Relaxed crystal structures

BaAl2Si2 (I4/mmm), relaxed in PBEsol:
{"group": "I4/mmm", "cell": {"a": 4.247, "c": 11.81}, "sites": [["Ba", "2a", 0, 0, 0], ["Al", "4d", 0, 0.5, 0.25], ["Si", "4e", 0, 0, 0.3697]]}

CaOs2Si2 (I4/mmm), relaxed in r2SCAN:
{"group": "I4/mmm", "cell": {"a": 4.174, "c": 9.736}, "sites": [["Ca", "2a", 0, 0, 0], ["Os", "4d", 0, 0.5, 0.25], ["Si", "4e", 0, 0, 0.368]]}

SrPt2Si2 (I4/mmm), relaxed in r2SCAN:
{"group": "I4/mmm", "cell": {"a": 4.301, "c": 10.037}, "sites": [["Sr", "2a", 0, 0, 0], ["Pt", "4d", 0, 0.5, 0.25], ["Si", "4e", 0, 0, 0.3701]]}

BaGa2Si2 (I4/mmm), relaxed in PBE:
{"group": "I4/mmm", "cell": {"a": 4.766, "c": 9.652}, "sites": [["Ba", "2a", 0, 0, 0], ["Ga", "4d", 0, 0.5, 0.25], ["Si", "4e", 0, 0, 0.3721]]}

Re2AlSi2 (I4/mmm), relaxed in PBE:
{"group": "I4/mmm", "cell": {"a": 3.131, "c": 13.866}, "sites": [["Al", "2a", 0, 0, 0], ["Re", "4e", 0, 0, 0.3865], ["Si", "4e", 0, 0, 0.1999]]}

Tc2AlSi2 (I4/mmm), relaxed in PBE:
{"group": "I4/mmm", "cell": {"a": 3.115, "c": 13.858}, "sites": [["Al", "2a", 0, 0, 0], ["Tc", "4e", 0, 0, 0.385], ["Si", "4e", 0, 0, 0.1998]]}
